Relaxed structures: Pbcn V2C(010) on Pm-3m ScPt3(110)

4 cells of V2C(010) on 4 of ScPt3(110), with [10-1] along [1-11]; the film is strained by +3.9% and −4.5% in the plane and +0.6% along its normal. The learned potential PET-MAD placed the film on the substrate, for up to three pairs of terminations. DFT then relaxed up to 6 Å on each side of the interface, with the rest of the substrate held and the rest of the film rigid, and the same atoms of each slab alone.

The interface (40 C, 60 Pt, 20 Sc and 80 V atoms), relaxed in r2SCAN+rVV10:
200
Lattice="3.9734 5.6193 0 -11.9203 5.6193 0 0 0 40.32" pbc="T T F"
Sc -3.975 2.812 6.573
Sc -0.001 2.812 6.573
Sc -7.948 8.431 6.573
Sc -3.975 8.431 6.573
Pt -7.945 5.617 6.67
Pt -3.971 5.617 6.67
Pt 0.002 5.617 6.67
Pt -7.945 11.236 6.67
Pt -1.987 1.426 7.79
Pt -5.96 4.194 7.79
Pt -1.987 4.194 7.79
Pt 1.986 4.194 7.79
Pt -9.934 7.045 7.79
Pt -5.961 7.045 7.79
Pt -1.987 7.045 7.79
Pt -5.96 9.813 7.79
Sc -0.003 0.001 9.31
Pt -3.973 2.813 9.255
Pt 0.001 2.813 9.255
Sc -7.95 5.62 9.31
Sc -3.977 5.62 9.31
Sc -0.003 5.62 9.31
Pt -7.946 8.432 9.255
Pt -3.973 8.432 9.255
Pt -1.987 1.41 10.69
Pt -5.96 4.209 10.691
Pt -1.987 4.209 10.691
Pt 1.987 4.209 10.691
Pt -9.934 7.03 10.69
Pt -5.961 7.03 10.69
Pt -1.987 7.03 10.69
Pt -5.96 9.829 10.691
Pt 0 0 12.078
Sc -3.973 2.81 12.078
Sc 0 2.81 12.078
Pt -7.947 5.619 12.078
Pt -3.973 5.619 12.078
Pt 0 5.619 12.078
Sc -7.947 8.429 12.078
Sc -3.973 8.429 12.078
Pt -1.987 1.405 13.483
Pt -5.96 4.215 13.483
Pt -1.987 4.215 13.483
Pt 1.987 4.214 13.483
Pt -9.934 7.024 13.483
Pt -5.96 7.024 13.483
Pt -1.987 7.024 13.483
Pt -5.96 9.834 13.483
Sc -0.005 0.019 14.833
Pt -3.988 2.794 14.909
Pt -0.031 2.835 14.896
Sc -7.933 5.622 14.85
Sc -3.975 5.596 14.886
Sc -0.015 5.612 14.912
Pt -7.943 8.448 14.877
Pt -3.946 8.413 14.895
Pt -5.923 7.034 16.231
Pt -9.929 7.067 16.218
Pt -5.928 9.816 16.236
Pt -5.968 4.202 16.327
Pt 1.99 4.259 16.295
Pt -2.021 6.927 16.343
Pt -2.008 1.422 16.352
Pt -2.066 4.175 16.424
Pt -7.945 11.22 17.541
Sc 0.081 2.896 17.625
Pt -7.945 5.717 17.56
Sc -4.14 2.675 17.677
Sc -3.789 8.417 17.717
Sc -7.975 8.502 17.724
Pt -4.072 5.518 17.807
Pt 0.044 5.587 17.776
Pt -9.948 6.947 18.944
Pt -5.806 7.307 18.895
Pt -5.957 9.95 18.943
Pt 1.968 4.515 19.246
Pt -1.878 6.468 19.256
Pt -6.311 4.656 19.367
Pt -2.733 3.885 19.468
Pt -0.864 1.392 19.586
V 0.651 6.775 20.562
V -0.344 4.063 20.691
C -1.873 2.616 20.773
V -11.316 5.341 20.796
C -7.674 5.271 20.824
V -4.194 5.562 20.759
C -3.005 7.201 20.799
V -4.62 9.166 20.772
C -8.706 9.532 20.789
V 1.681 2.612 20.946
V -5.38 2.769 20.861
V -6.345 6.778 21.12
C 0.164 5.473 22.056
V -2.887 3.441 22.245
C -4.72 4.102 22.203
V 2.05 4.854 22.188
V -1.722 6.095 22.16
V -8.853 6.172 22.195
C -10.766 6.748 22.204
V -0.717 1.847 22.264
C -5.732 8.244 22.293
V -7.66 8.819 22.293
V -6.597 4.628 22.39
V -3.856 7.57 22.512
V -0.379 4.112 23.514
V 0.745 6.778 23.522
V 1.764 2.5 23.622
V -5.329 2.731 23.635
C -2.251 4.759 23.627
V -4.149 5.376 23.624
V -11.369 5.468 23.6
C 2.635 6.134 23.637
V -5.177 9.619 23.59
V -6.406 6.915 23.715
C -8.286 7.51 23.668
C -3.269 8.975 23.775
V -0.666 1.774 25.13
C 0.667 3.329 25.089
V -2.922 3.481 25.13
V 2.016 4.87 25.118
V -1.643 6.006 25.118
C -5.254 6.143 25.132
V -8.921 6.272 25.143
C -0.284 7.541 25.101
V -7.616 8.8 25.146
C -6.278 10.344 25.108
V -6.588 4.6 25.186
V -3.942 7.704 25.201
C -1.798 2.624 26.534
V -5.408 2.769 26.496
V -0.441 4.174 26.496
V -4.147 5.292 26.497
C -7.758 5.434 26.534
V -11.368 5.579 26.496
V 0.819 6.697 26.497
C -2.791 6.839 26.534
V -6.402 6.983 26.496
V -10.107 8.102 26.497
V -5.141 9.506 26.497
C -8.751 9.648 26.534
V -0.688 1.848 28.027
V -2.905 3.403 28.027
C -4.776 4.03 27.984
V -6.648 4.658 28.027
V 2.062 4.807 28.027
C 0.19 5.435 27.984
V -1.681 6.063 28.027
V -8.865 6.212 28.027
C -10.737 6.84 27.984
V -3.899 7.617 28.027
C -5.77 8.245 27.984
V -7.641 8.872 28.027
V 1.792 2.552 29.37
V -5.385 2.698 29.371
V -0.418 4.103 29.371
C -2.293 4.732 29.425
V -4.168 5.361 29.37
V -11.345 5.508 29.371
C 2.674 6.137 29.425
V 0.799 6.766 29.37
V -6.378 6.912 29.371
C -8.253 7.541 29.425
C -3.286 8.946 29.425
V -5.161 9.576 29.37
V -0.647 1.795 30.886
C 0.688 3.326 30.856
V -2.945 3.455 30.887
V -6.607 4.605 30.886
V 2.021 4.86 30.887
V -1.64 6.01 30.886
C -5.272 6.136 30.856
V -8.905 6.265 30.887
C -0.306 7.541 30.856
V -3.939 7.669 30.887
V -7.6 8.819 30.886
C -6.266 10.35 30.856
C -1.796 2.623 32.307
V -5.419 2.758 32.293
V -0.453 4.163 32.293
V -4.131 5.297 32.286
C -7.756 5.432 32.307
V -11.38 5.568 32.293
V 0.835 6.702 32.286
C -2.789 6.837 32.307
V -6.413 6.972 32.293
V -10.091 8.106 32.286
V -5.125 9.511 32.286
C -8.749 9.647 32.307
V -0.664 1.651 33.618
V -2.93 3.593 33.612
V -6.624 4.46 33.618
V 2.037 4.998 33.612
V -1.658 5.865 33.618
V -8.89 6.402 33.612
V -3.924 7.807 33.612
V -7.618 8.675 33.618
C -4.777 4.029 33.769
C 0.19 5.434 33.769
C -10.737 6.839 33.769
C -5.77 8.244 33.769

The strained slab of Pbcn V2C(010) alone (40 C and 80 V atoms), relaxed in r2SCAN+rVV10:
120
Lattice="3.9734 5.6193 0 -11.9203 5.6193 0 0 0 26.88" pbc="T T F"
C -1.807 2.62 6.979
C -7.767 5.43 6.979
C -2.8 6.835 6.979
C -8.76 9.645 6.979
V -5.446 2.571 7.154
V 1.832 2.671 7.155
V -0.479 3.975 7.154
V -11.406 5.38 7.154
V -4.128 5.481 7.155
V -6.44 6.785 7.154
V 0.838 6.885 7.155
V -5.122 9.695 7.155
C -4.787 4.025 8.366
C 0.18 5.43 8.366
C -10.747 6.835 8.366
C -5.78 8.24 8.366
V -0.695 1.825 8.469
V -2.918 3.416 8.469
V -6.655 4.635 8.469
V 2.049 4.82 8.469
V -1.689 6.04 8.469
V -8.878 6.225 8.469
V -3.911 7.63 8.469
V -7.649 8.85 8.469
V 1.762 2.541 9.802
V -5.375 2.7 9.801
V -0.408 4.104 9.801
V -4.198 5.351 9.802
V -11.335 5.509 9.801
V 0.769 6.755 9.802
V -6.369 6.914 9.801
V -5.191 9.565 9.802
C -2.303 4.728 9.885
C 2.664 6.132 9.885
C -8.263 7.537 9.885
C -3.297 8.942 9.885
V -0.659 1.78 11.331
C 0.677 3.323 11.304
V -2.954 3.461 11.331
V -6.619 4.59 11.331
V 2.013 4.866 11.331
V -1.653 5.994 11.331
C -5.283 6.133 11.304
V -8.914 6.27 11.331
C -0.317 7.537 11.304
V -3.947 7.675 11.331
V -7.613 8.804 11.331
C -6.277 10.347 11.304
C -1.807 2.62 12.724
V -5.417 2.764 12.686
V -0.45 4.169 12.686
V -4.156 5.287 12.687
C -7.767 5.429 12.724
V -11.377 5.574 12.686
V 0.81 6.692 12.687
C -2.8 6.834 12.724
V -6.411 6.979 12.686
V -10.116 8.097 12.687
V -5.15 9.502 12.687
C -8.76 9.644 12.724
V -0.697 1.843 14.217
V -2.914 3.398 14.216
C -4.785 4.025 14.174
V -6.657 4.653 14.217
V 2.053 4.803 14.216
C 0.181 5.43 14.174
V -1.69 6.058 14.217
V -8.874 6.207 14.216
C -10.746 6.835 14.174
V -3.908 7.612 14.216
C -5.779 8.24 14.174
V -7.65 8.867 14.217
V 1.783 2.547 15.56
V -5.394 2.693 15.56
V -0.427 4.098 15.56
C -2.302 4.727 15.614
V -4.177 5.357 15.56
V -11.354 5.503 15.56
C 2.665 6.132 15.614
V 0.79 6.761 15.56
V -6.387 6.908 15.56
C -8.262 7.537 15.614
C -3.295 8.942 15.614
V -5.17 9.571 15.56
C 0.679 3.322 17.046
C -5.281 6.131 17.046
C -0.315 7.536 17.046
C -6.275 10.346 17.046
V -0.656 1.79 17.075
V -2.954 3.45 17.076
V -6.616 4.6 17.075
V 2.013 4.855 17.076
V -1.649 6.005 17.075
V -8.914 6.26 17.076
V -3.948 7.665 17.076
V -7.609 8.814 17.075
C -1.805 2.618 18.496
V -5.428 2.753 18.482
V -0.462 4.158 18.482
V -4.14 5.292 18.475
C -7.765 5.428 18.496
V -11.389 5.563 18.482
V 0.826 6.697 18.475
C -2.798 6.832 18.496
V -6.422 6.968 18.482
V -10.1 8.102 18.475
V -5.134 9.507 18.475
C -8.758 9.642 18.496
V -0.673 1.646 19.808
V -2.939 3.588 19.802
V -6.633 4.456 19.808
V 2.028 4.993 19.802
V -1.667 5.861 19.808
V -8.899 6.398 19.802
V -3.933 7.803 19.802
V -7.627 8.67 19.808
C -4.786 4.024 19.958
C 0.181 5.429 19.958
C -10.746 6.834 19.958
C -5.779 8.239 19.958

The interface (40 C, 60 Pt, 20 Sc and 80 V atoms), relaxed in r2SCAN+rVV10:
200
Lattice="3.9734 5.6193 0 -11.9203 5.6193 0 0 0 40.32" pbc="T T F"
Sc -3.975 2.812 6.601
Sc -0.001 2.812 6.601
Sc -7.948 8.431 6.601
Sc -3.975 8.431 6.601
Pt -7.945 5.617 6.699
Pt -3.971 5.617 6.699
Pt 0.002 5.617 6.699
Pt -7.945 11.236 6.699
Pt -1.987 1.426 7.819
Pt -5.96 4.194 7.819
Pt -1.987 4.194 7.819
Pt 1.986 4.194 7.819
Pt -9.934 7.045 7.819
Pt -5.961 7.045 7.819
Pt -1.987 7.045 7.819
Pt -5.96 9.813 7.819
Sc -0.003 0.001 9.338
Pt -3.973 2.813 9.283
Pt 0.001 2.813 9.283
Sc -7.95 5.62 9.338
Sc -3.977 5.62 9.338
Sc -0.003 5.62 9.338
Pt -7.946 8.432 9.283
Pt -3.973 8.432 9.283
Pt -1.987 1.41 10.719
Pt -5.96 4.209 10.72
Pt -1.987 4.209 10.72
Pt 1.987 4.209 10.72
Pt -9.934 7.03 10.719
Pt -5.961 7.03 10.719
Pt -1.987 7.03 10.719
Pt -5.96 9.829 10.72
Pt 0 0 12.107
Sc -3.973 2.81 12.107
Sc 0 2.81 12.107
Pt -7.947 5.619 12.107
Pt -3.973 5.619 12.107
Pt 0 5.619 12.107
Sc -7.947 8.429 12.107
Sc -3.973 8.429 12.107
Pt -1.987 1.405 13.512
Pt -5.96 4.215 13.512
Pt -1.987 4.215 13.512
Pt 1.987 4.214 13.512
Pt -9.934 7.024 13.512
Pt -5.96 7.024 13.512
Pt -1.987 7.024 13.512
Pt -5.96 9.834 13.512
Pt -3.974 2.81 14.895
Pt 0.017 2.799 14.929
Sc -11.894 5.615 14.926
Sc -7.973 5.624 14.926
Sc -3.972 5.624 14.888
Sc -0.002 5.615 14.888
Pt -7.947 8.429 14.917
Pt -3.99 8.439 14.93
Pt -1.967 1.393 16.269
Pt -5.98 4.226 16.269
Pt -1.981 4.181 16.302
Pt 2.003 4.218 16.305
Pt -5.977 7.021 16.305
Pt -1.993 7.059 16.303
Pt -9.929 7.037 16.38
Pt -5.965 9.822 16.38
Pt -3.931 5.611 17.632
Pt -0.043 5.629 17.631
Sc -3.974 2.81 17.669
Sc -7.948 8.429 17.714
Sc 0 2.784 17.789
Pt -11.806 5.593 17.806
Pt -8.062 5.646 17.807
Sc -3.973 8.456 17.79
Pt -1.942 1.262 18.951
Pt 1.88 4.29 19.005
Pt -6.005 4.361 18.951
Pt -5.855 6.951 19.006
Pt -2.131 4.208 19.075
Pt -1.842 7.029 19.078
Pt -9.729 7.157 19.42
Pt -6.166 9.702 19.42
V 0.031 0.589 20.784
V -7.986 5.034 20.784
C -9.938 5.621 20.821
V -0.761 4.867 20.924
V -3.221 6.376 20.924
V -2.129 2.325 20.968
V -5.829 3.299 20.969
C 1.06 4.214 20.953
C -5.043 7.028 20.954
V -6.906 7.74 21.045
V -8.998 9.121 21.047
C -3.979 2.812 21.148
V 0.391 2.797 22.185
V -5.629 5.624 22.221
V 1.646 5.618 22.22
V -9.355 6.944 22.218
V -4.375 8.446 22.184
V -6.548 9.917 22.217
C -1.432 3.589 22.31
V -3.337 4.249 22.278
C 3.506 4.959 22.264
C -7.489 6.283 22.264
V -0.645 6.993 22.277
C -2.551 7.654 22.31
C -10.425 7.728 23.748
C -5.478 9.134 23.748
V 0.172 0.557 23.766
V -2.126 2.29 23.784
V -5.83 3.333 23.784
V -0.797 4.784 23.794
C -4.511 4.899 23.765
V -8.128 5.066 23.766
C 0.528 6.343 23.764
V -3.186 6.458 23.795
V -6.803 7.569 23.767
V -9.101 9.293 23.767
C -0.984 1.414 25.147
V 0.346 2.953 25.133
V -3.327 4.08 25.142
C -6.972 4.209 25.147
V 1.669 5.484 25.134
V -5.652 5.758 25.134
V -9.275 6.883 25.13
V -0.655 7.163 25.141
V -4.329 8.289 25.133
C -7.951 8.431 25.142
V -6.628 9.979 25.129
C -1.991 5.621 25.152
C -3.978 2.812 26.61
C 0.989 4.216 26.61
C -9.938 5.621 26.61
C -4.971 7.026 26.61
V 0.111 0.63 26.653
V -2.106 2.184 26.653
V -5.849 3.439 26.653
V -0.882 4.844 26.653
V -8.066 4.994 26.653
V -3.1 6.399 26.653
V -6.843 7.654 26.653
V -9.06 9.208 26.653
V 0.377 2.886 28.006
V -3.366 4.14 28.01
V 1.601 5.545 28.01
V -5.584 5.695 28.006
V -9.326 6.95 28.01
V -0.617 7.1 28.006
V -4.359 8.354 28.01
V -6.577 9.91 28.006
C -1.494 3.514 28.051
C 3.472 4.919 28.051
C -7.455 6.324 28.051
C -2.488 7.729 28.051
V 0.153 0.56 29.527
C 1.485 2.108 29.497
V -2.148 2.251 29.528
V -5.807 3.37 29.527
V -0.84 4.775 29.527
C -4.475 4.918 29.497
V -8.109 5.061 29.528
C 0.492 6.322 29.497
V -3.142 6.465 29.528
V -6.801 7.584 29.527
C -5.468 9.132 29.497
V -9.102 9.275 29.528
C -0.998 1.404 30.894
V 0.329 2.96 30.877
V -3.318 4.064 30.875
C -6.958 4.214 30.894
V 1.649 5.469 30.875
C -1.991 5.618 30.894
V -5.631 5.769 30.877
V -9.278 6.874 30.875
V -0.664 7.174 30.877
V -4.312 8.279 30.875
C -7.952 8.428 30.894
V -6.624 9.984 30.877
V 0.115 0.693 32.428
V -2.11 2.114 32.43
C -3.976 2.808 32.365
V -5.845 3.502 32.428
C 0.99 4.212 32.365
V -8.07 4.923 32.43
V -0.878 4.907 32.428
C -9.936 5.617 32.365
V -3.103 6.328 32.43
C -4.97 7.022 32.365
V -6.838 7.717 32.428
V -9.063 9.138 32.43
V 0.321 2.869 33.653
V -3.311 4.153 33.653
V 1.656 5.558 33.653
V -5.639 5.679 33.653
V -9.271 6.963 33.653
V -0.672 7.084 33.653
V -4.304 8.367 33.653
V -6.632 9.893 33.653
C -1.495 3.51 33.76
C 3.472 4.915 33.76
C -7.455 6.32 33.76
C -2.488 7.725 33.76

The strained slab of Pbcn V2C(010) alone (40 C and 80 V atoms), relaxed in r2SCAN+rVV10:
120
Lattice="3.9734 5.6193 0 -11.9203 5.6193 0 0 0 25.92" pbc="T T F"
V 0.141 0.611 6.614
V -2.146 2.208 6.614
C -3.982 2.814 6.612
V -5.819 3.421 6.614
C 0.984 4.219 6.612
V -0.852 4.825 6.614
V -8.106 5.018 6.614
C -9.942 5.624 6.612
V -3.139 6.423 6.614
C -4.976 7.029 6.612
V -6.812 7.635 6.614
V -9.099 9.232 6.614
V 0.361 2.814 7.849
V -3.359 4.219 7.849
V -5.599 5.624 7.849
V 1.608 5.624 7.849
V -9.319 7.029 7.849
V -0.632 7.029 7.849
V -4.352 8.434 7.849
V -6.592 9.838 7.849
C -1.499 3.517 7.919
C 3.468 4.922 7.919
C -7.459 6.327 7.919
C -2.492 7.732 7.919
V 0.147 0.559 9.401
C 1.482 2.112 9.394
V -2.151 2.26 9.4
V -5.813 3.369 9.401
V -0.846 4.774 9.401
C -4.479 4.922 9.394
V -8.111 5.07 9.4
C 0.488 6.327 9.394
V -3.144 6.475 9.4
V -6.807 7.583 9.401
C -5.472 9.136 9.394
V -9.104 9.284 9.4
C -1.002 1.41 10.782
V 0.327 2.952 10.762
V -3.324 4.083 10.763
C -6.962 4.22 10.782
V 1.642 5.488 10.763
C -1.995 5.625 10.782
V -5.633 5.761 10.762
V -9.285 6.893 10.763
V -0.666 7.166 10.762
V -4.318 8.297 10.763
C -7.955 8.434 10.782
V -6.626 9.976 10.762
C -3.981 2.815 12.239
C 0.985 4.22 12.239
C -9.942 5.625 12.239
C -4.975 7.029 12.239
V 0.107 0.633 12.283
V -2.11 2.188 12.282
V -5.853 3.443 12.283
V -0.886 4.848 12.283
V -8.07 4.997 12.282
V -3.104 6.402 12.282
V -6.846 7.657 12.283
V -9.064 9.211 12.282
V 0.373 2.889 13.635
V -3.369 4.144 13.639
V 1.597 5.548 13.639
V -5.587 5.699 13.635
V -9.33 6.953 13.639
V -0.621 7.104 13.635
V -4.363 8.358 13.639
V -6.581 9.913 13.635
C -1.498 3.517 13.681
C 3.469 4.922 13.681
C -7.458 6.327 13.681
C -2.492 7.732 13.681
C 1.481 2.111 15.126
C -4.479 4.921 15.126
C 0.488 6.326 15.126
C -5.472 9.135 15.126
V 0.149 0.564 15.156
V -2.152 2.254 15.157
V -5.811 3.373 15.156
V -0.844 4.778 15.156
V -8.113 5.064 15.157
V -3.146 6.469 15.157
V -6.804 7.588 15.156
V -9.106 9.278 15.157
C -1.002 1.407 16.523
V 0.325 2.963 16.506
V -3.322 4.068 16.504
C -6.962 4.217 16.523
V 1.645 5.473 16.504
C -1.995 5.622 16.523
V -5.635 5.773 16.506
V -9.282 6.878 16.504
V -0.668 7.178 16.506
V -4.315 8.282 16.504
C -7.955 8.431 16.523
V -6.628 9.987 16.506
C -3.98 2.811 17.994
C 0.987 4.216 17.994
C -9.94 5.621 17.994
C -4.974 7.025 17.994
V 0.111 0.696 18.057
V -2.114 2.117 18.059
V -5.849 3.506 18.057
V -8.074 4.927 18.059
V -0.882 4.91 18.057
V -3.107 6.331 18.059
V -6.842 7.72 18.057
V -9.067 9.141 18.059
V 0.317 2.873 19.282
V -3.315 4.156 19.282
V 1.652 5.561 19.282
V -5.643 5.682 19.282
V -9.275 6.966 19.282
V -0.676 7.087 19.282
V -4.308 8.371 19.282
V -6.636 9.897 19.282
C -1.499 3.514 19.389
C 3.468 4.918 19.389
C -7.459 6.323 19.389
C -2.492 7.728 19.389

The interface (40 C, 60 Pt, 20 Sc and 80 V atoms), relaxed in r2SCAN+rVV10:
200
Lattice="3.9734 5.6193 0 -11.9203 5.6193 0 0 0 40.32" pbc="T T F"
Pt -1.985 1.384 6.541
Pt -5.958 4.247 6.542
Pt -1.985 4.247 6.542
Pt 1.989 4.247 6.542
Pt -9.932 7.003 6.541
Pt -5.959 7.003 6.541
Pt -1.985 7.003 6.541
Pt -5.958 9.866 6.542
Sc 0.003 0.007 7.784
Sc -7.944 5.627 7.784
Sc -3.97 5.627 7.784
Sc 0.003 5.627 7.784
Pt -3.971 2.816 7.852
Pt 0.003 2.816 7.852
Pt -7.944 8.435 7.852
Pt -3.971 8.435 7.852
Pt -1.986 1.411 9.262
Pt -5.959 4.213 9.264
Pt -1.986 4.213 9.264
Pt 1.988 4.213 9.264
Pt -9.933 7.03 9.262
Pt -5.959 7.03 9.262
Pt -1.986 7.03 9.262
Pt -5.959 9.833 9.264
Pt 0.001 0.003 10.633
Sc -3.972 2.811 10.632
Sc 0.002 2.811 10.632
Pt -7.946 5.622 10.633
Pt -3.973 5.622 10.633
Pt 0.001 5.622 10.633
Sc -7.945 8.431 10.632
Sc -3.972 8.431 10.632
Pt -1.987 1.405 12.017
Pt -5.96 4.215 12.017
Pt -1.987 4.215 12.017
Pt 1.987 4.214 12.017
Pt -9.934 7.024 12.017
Pt -5.96 7.024 12.017
Pt -1.987 7.024 12.017
Pt -5.96 9.834 12.017
Sc 0 0 13.422
Pt -3.973 2.81 13.422
Pt 0 2.81 13.422
Sc -7.947 5.619 13.422
Sc -3.973 5.619 13.422
Sc 0 5.619 13.422
Pt -7.947 8.429 13.422
Pt -3.973 8.429 13.422
Pt -2.007 1.413 14.793
Pt -2.025 4.229 14.837
Pt 1.987 4.234 14.784
Pt -9.928 7.016 14.78
Pt -5.952 7 14.823
Pt -5.94 9.82 14.803
Pt -5.963 4.201 14.858
Pt -2.001 7.022 14.873
Sc -0.006 2.849 16.105
Pt -7.949 5.618 16.218
Pt -0.013 5.66 16.227
Sc -7.918 8.424 16.187
Sc -3.977 8.389 16.223
Pt -7.924 11.208 16.169
Sc -4.021 2.813 16.347
Pt -4.012 5.594 16.298
Pt -1.925 1.362 17.521
Pt -9.928 7.049 17.546
Pt 2.002 4.169 17.589
Pt -1.97 4.311 17.639
Pt -5.936 9.848 17.632
Pt -6.014 6.967 17.681
Pt -6.06 4.141 17.775
Pt -2.012 6.982 17.911
Pt -0.067 2.766 18.873
Sc -11.881 5.614 18.87
Sc -8.144 5.716 19.02
Sc 0.199 5.764 18.979
Sc -4.269 5.521 19.076
Pt -4.008 8.358 19.108
Pt -7.765 8.49 19.101
Pt -2.76 2.764 19.607
V -9.863 7.939 20.051
V -1.328 8.095 20.519
C -9.849 6.172 20.722
V -6.254 9.826 20.674
C -3.81 3.945 20.785
C 1.412 5.134 20.828
V -1.51 1.138 20.944
V -2.127 5.185 20.897
V -0.076 3.771 21.05
C -4.892 8.318 20.957
V -7.185 3.914 21.152
V -6.62 7.251 21.23
C -1.625 6.732 22.063
V 2.572 4.313 22.219
C -6.608 5.462 22.224
V -3.576 7.253 22.162
C -7.392 9.205 22.229
C -0.661 2.374 22.342
V -2.585 3.079 22.319
V -4.748 4.731 22.277
V 0.256 6.036 22.293
V -8.616 5.852 22.36
V -10.715 7.302 22.395
V -5.483 8.759 22.818
V -5.095 2.409 23.534
V -2.209 5.396 23.619
V -7.029 10.735 23.637
V -1.311 1.051 23.674
C -3.203 1.768 23.717
C 1.858 3.106 23.691
V -0.022 3.777 23.704
C -4.092 5.982 23.701
V -8.189 8.083 23.65
V -7.14 4.102 23.769
V -6.012 6.525 23.792
C -9.074 4.671 23.916
V -3.498 7.292 25.14
C -0.144 0.333 25.155
V 1.171 1.905 25.217
V -2.5 3.02 25.199
C -6.082 3.171 25.162
V 2.475 4.407 25.187
C -1.167 4.576 25.158
V -4.746 4.718 25.201
V 0.182 6.118 25.198
C -7.102 7.408 25.204
V -8.42 5.864 25.28
V -5.794 8.961 25.319
V -1.283 1.206 26.568
V -0.022 3.729 26.569
C -3.633 3.871 26.606
V -7.243 4.015 26.568
C 1.334 5.276 26.606
V -2.277 5.42 26.568
V -5.983 6.538 26.569
C -9.593 6.68 26.606
V -1.016 7.943 26.569
C -4.626 8.085 26.606
V -8.237 8.23 26.568
V -6.976 10.753 26.569
V 1.22 1.839 28.099
C -0.652 2.467 28.056
V -2.523 3.095 28.099
V 2.444 4.499 28.099
V -4.741 4.649 28.099
C -6.612 5.277 28.056
V -8.483 5.904 28.099
V 0.226 6.054 28.099
C -1.645 6.681 28.056
V -3.517 7.309 28.099
V -5.734 8.864 28.099
C -7.605 9.491 28.056
V -1.26 1.135 29.442
V -5.01 2.393 29.442
V -0.043 3.798 29.442
V -7.22 3.944 29.442
V -10.97 5.203 29.442
V -2.253 5.349 29.442
V -6.003 6.608 29.442
V -8.213 8.159 29.442
C -3.135 1.764 29.497
C 1.832 3.169 29.497
C -9.095 4.573 29.497
C -4.128 5.978 29.497
C -0.154 0.358 30.928
C -6.114 3.168 30.928
C -1.148 4.573 30.928
C -7.108 7.382 30.928
V 1.18 1.892 30.958
V -2.482 3.042 30.957
V 2.485 4.446 30.957
V -4.781 4.701 30.958
V -8.442 5.851 30.957
V 0.186 6.106 30.958
V -3.475 7.256 30.957
V -5.774 8.916 30.958
V -1.295 1.195 32.364
V -0.006 3.734 32.358
C -3.631 3.869 32.379
V -7.255 4.004 32.364
C 1.336 5.274 32.379
V -2.288 5.409 32.364
V -5.967 6.543 32.358
C -9.591 6.679 32.379
V -1 7.948 32.358
C -4.624 8.084 32.379
V -8.248 8.219 32.364
V -6.96 10.758 32.358
V 1.195 2.03 33.684
V -2.5 2.897 33.69
V 2.467 4.302 33.69
V -4.765 4.839 33.684
V -8.46 5.707 33.69
V 0.201 6.244 33.684
V -3.493 7.112 33.69
V -5.759 9.054 33.684
C -0.652 2.466 33.84
C -6.612 5.276 33.84
C -1.646 6.68 33.84
C -7.606 9.49 33.84
